Relaxed crystal structures

La4TiNb4O15 (R-3c), relaxed in r2SCAN:
{"group": "R-3c", "cell": {"a": 5.672, "c": 69.191}, "sites": [["Ti", "6b", 0, 0, 0], ["Nb", "12c", 0, 0, 0.0997], ["Nb", "12c", 0, 0, 0.1999], ["La", "12c", 0, 0, 0.0544], ["La", "12c", 0, 0, 0.1498], ["O", "18e", 0.5418, 0, 0.25], ["O", "36f", 0.5549, -0.0115, 0.0481], ["O", "36f", 0.4361, 0.0027, 0.1509]]}

La12TiV13O42 (P1), relaxed in r2SCAN:
{"group": "P1", "cell": {"a": 9.498, "b": 9.504, "c": 9.508, "alpha": 99.66, "beta": 99.92, "gamma": 99.85}, "sites": [["La", "1a", 0, 0, 0], ["La", "1a", 0.0656, 0.6416, 0.7879], ["La", "1a", 0.1504, 0.2839, 0.5762], ["La", "1a", 0.2177, 0.9239, 0.3628], ["La", "1a", 0.2906, 0.5607, 0.1445], ["La", "1a", 0.4249, 0.8569, 0.7216], ["La", "1a", 0.5029, 0.4995, 0.4983], ["La", "1a", 0.5719, 0.1424, 0.2828], ["La", "1a", 0.6449, 0.7824, 0.0831], ["La", "1a", 0.7113, 0.4281, 0.8639], ["La", "1a", 0.7886, 0.0729, 0.6383], ["La", "1a", 0.9304, 0.3583, 0.2155], ["Ti", "1a", 0.107, 0.963, 0.6806], ["V", "1a", 0.0447, 0.3214, 0.8928], ["V", "1a", 0.1707, 0.6038, 0.4684], ["V", "1a", 0.2544, 0.2426, 0.2468], ["V", "1a", 0.3212, 0.8981, 0.0417], ["V", "1a", 0.3911, 0.5329, 0.8291], ["V", "1a", 0.468, 0.1774, 0.6184], ["V", "1a", 0.5419, 0.8163, 0.4019], ["V", "1a", 0.6119, 0.4617, 0.1839], ["V", "1a", 0.6744, 0.1101, 0.9625], ["V", "1a", 0.7466, 0.7496, 0.7468], ["V", "1a", 0.825, 0.397, 0.5314], ["V", "1a", 0.8962, 0.0249, 0.321], ["V", "1a", 0.962, 0.6804, 0.1164], ["O", "1a", 0.0029, 0.5135, 0.9747], ["O", "1a", 0.0538, 0.1222, 0.8044], ["O", "1a", 0.0909, 0.1183, 0.2947], ["O", "1a", 0.095, 0.623, 0.2672], ["O", "1a", 0.1265, 0.2987, 0.0961], ["O", "1a", 0.1272, 0.8051, 0.0701], ["O", "1a", 0.1572, 0.803, 0.5564], ["O", "1a", 0.2138, 0.4098, 0.388], ["O", "1a", 0.2234, 0.4161, 0.8619], ["O", "1a", 0.2261, 0.9049, 0.8423], ["O", "1a", 0.2678, 0.5887, 0.6646], ["O", "1a", 0.2709, 0.0851, 0.6318], ["O", "1a", 0.2937, 0.0744, 0.1286], ["O", "1a", 0.3522, 0.7048, 0.9618], ["O", "1a", 0.3645, 0.6884, 0.4364], ["O", "1a", 0.3797, 0.1966, 0.4186], ["O", "1a", 0.411, 0.8635, 0.2375], ["O", "1a", 0.4227, 0.3761, 0.2292], ["O", "1a", 0.439, 0.3744, 0.6867], ["O", "1a", 0.4893, 0.9806, 0.5263], ["O", "1a", 0.52, 0.974, 0.0087], ["O", "1a", 0.5264, 0.5018, 0.9964], ["O", "1a", 0.5594, 0.1531, 0.7922], ["O", "1a", 0.5588, 0.6654, 0.7864], ["O", "1a", 0.5642, 0.6502, 0.2631], ["O", "1a", 0.6499, 0.2724, 0.0958], ["O", "1a", 0.65, 0.7771, 0.5597], ["O", "1a", 0.6575, 0.2618, 0.5686], ["O", "1a", 0.6971, 0.9536, 0.3521], ["O", "1a", 0.7001, 0.4315, 0.3653], ["O", "1a", 0.7206, 0.946, 0.8324], ["O", "1a", 0.7764, 0.5545, 0.6725], ["O", "1a", 0.8, 0.5426, 0.1354], ["O", "1a", 0.8119, 0.0617, 0.1271], ["O", "1a", 0.8361, 0.7277, 0.9493], ["O", "1a", 0.8469, 0.235, 0.9232], ["O", "1a", 0.865, 0.2229, 0.4005], ["O", "1a", 0.9239, 0.8484, 0.2375], ["O", "1a", 0.941, 0.8404, 0.7319], ["O", "1a", 0.9487, 0.3429, 0.6938], ["O", "1a", 0.9874, 0.0213, 0.5207], ["O", "1a", 0.9959, 0.513, 0.499]]}

La2IrTe (R-3m), relaxed in r2SCAN:
{"group": "R-3m", "cell": {"a": 4.299, "c": 22.752}, "sites": [["Ir", "3a", 0, 0, 0], ["Te", "3b", 0, 0, 0.5], ["La", "6c", 0, 0, 0.2639]]}

LaTe3 (Cmcm), relaxed in r2SCAN:
{"group": "Cmcm", "cell": {"a": 4.45, "b": 27.226, "c": 4.405}, "sites": [["La", "4c", 0, 0.1706, 0.25], ["Te", "4c", 0, 0.9267, 0.25], ["Te", "4c", 0, 0.5736, 0.25], ["Te", "4c", 0, 0.2949, 0.25]]}

La4TiV4O15 (C2/c), relaxed in r2SCAN:
{"group": "C2/c", "cell": {"a": 9.448, "b": 5.471, "c": 22.653, "beta": 98.44}, "sites": [["La", "8f", 0.101, 0.2486, 0.5531], ["La", "8f", 0.1953, 0.2524, 0.8389], ["Ti", "4c", 0.25, 0.25, 0], ["V", "8f", 0.0489, 0.2556, 0.395], ["V", "8f", 0.1502, 0.2649, 0.7019], ["O", "4e", 0, 0.7656, 0.25], ["O", "8f", 0.0479, 0.4798, 0.154], ["O", "8f", 0.0557, 0.0321, 0.6411], ["O", "8f", 0.0921, 0.3011, 0.0458], ["O", "8f", 0.1479, 0.033, 0.461], ["O", "8f", 0.1615, 0.4633, 0.9372], ["O", "8f", 0.2089, 0.1965, 0.3548], ["O", "8f", 0.2483, 0.4958, 0.7538]]}

La4TiNb3VO15 (C2/m), relaxed in r2SCAN:
{"group": "C2/m", "cell": {"a": 18.721, "b": 5.605, "c": 13.87, "beta": 120.04}, "sites": [["Ti", "2a", 0, 0, 0], ["Ti", "2c", 0, 0, 0.5], ["Nb", "4i", 0.5989, 0, 0.9004], ["V", "4i", 0.1967, 0, 0.797], ["Nb", "4i", 0.8015, 0, 0.6997], ["Nb", "4i", 0.4018, 0, 0.6052], ["La", "4i", 0.803, 0, 0.9594], ["La", "4i", 0.4054, 0, 0.8536], ["La", "4i", 0.5989, 0, 0.6528], ["La", "4i", 0.191, 0, 0.5534], ["O", "4i", 0.3162, 0, 0.9316], ["O", "4i", 0.8862, 0, 0.8644], ["O", "4i", 0.513, 0, 0.7433], ["O", "4i", 0.0881, 0, 0.6518], ["O", "4i", 0.7143, 0, 0.5343], ["O", "8j", 0.0398, 0.2562, 0.9409], ["O", "8j", 0.1711, 0.2599, 0.8801], ["O", "8j", 0.2314, 0.2545, 0.7223], ["O", "8j", 0.3581, 0.2421, 0.6682], ["O", "8j", 0.4354, 0.2415, 0.5239]]}

KLa2Mn2O7 (I4/mmm), relaxed in r2SCAN:
{"group": "I4/mmm", "cell": {"a": 3.779, "c": 21.187}, "sites": [["K", "2b", 0, 0, 0.5], ["La", "4e", 0, 0, 0.3182], ["Mn", "4e", 0, 0, 0.0885], ["O", "2a", 0, 0, 0], ["O", "4e", 0, 0, 0.2046], ["O", "8g", 0, 0.5, 0.1035]]}

La9Cu4Pd5O18 (P4/mmm), relaxed in r2SCAN:
{"group": "P4/mmm", "cell": {"a": 4.115, "c": 29.693}, "sites": [["Pd", "1a", 0, 0, 0], ["Cu", "2g", 0, 0, 0.1114], ["Pd", "2g", 0, 0, 0.2196], ["Cu", "2g", 0, 0, 0.3343], ["Pd", "2g", 0, 0, 0.4397], ["La", "2h", 0.5, 0.5, 0.056], ["La", "2h", 0.5, 0.5, 0.166], ["La", "2h", 0.5, 0.5, 0.2781], ["La", "2h", 0.5, 0.5, 0.3879], ["La", "1d", 0.5, 0.5, 0.5], ["O", "2f", 0, 0.5, 0], ["O", "4i", 0, 0.5, 0.1109], ["O", "4i", 0, 0.5, 0.2221], ["O", "4i", 0, 0.5, 0.3328], ["O", "4i", 0, 0.5, 0.4449]]}

LaPdO2 (P4/mmm), relaxed in r2SCAN:
{"group": "P4/mmm", "cell": {"a": 4.169, "c": 3.302}, "sites": [["Pd", "1a", 0, 0, 0], ["La", "1d", 0.5, 0.5, 0.5], ["O", "2f", 0, 0.5, 0]]}

La8Pt3Te5 (R-3m), relaxed in r2SCAN:
{"group": "R-3m", "cell": {"a": 8.836, "c": 22.923}, "sites": [["Te", "3a", 0, 0, 0], ["Pt", "9e", 0.5, 0, 0], ["Te", "3b", 0, 0, 0.5], ["Te", "9d", 0.5, 0, 0.5], ["La", "6c", 0, 0, 0.2636], ["La", "18h", 0.4917, 0.5083, 0.2581]]}

La8Pt3Te5 (R-3m), relaxed in r2SCAN:
{"group": "R-3m", "cell": {"a": 4.369, "c": 93.259}, "sites": [["Pt", "3a", 0, 0, 0], ["La", "6c", 0, 0, 0.6839], ["Te", "6c", 0, 0, 0.3745], ["La", "6c", 0, 0, 0.0628], ["Te", "6c", 0, 0, 0.751], ["La", "6c", 0, 0, 0.4416], ["Pt", "6c", 0, 0, 0.1255], ["La", "6c", 0, 0, 0.8098], ["Te", "3b", 0, 0, 0.5]]}
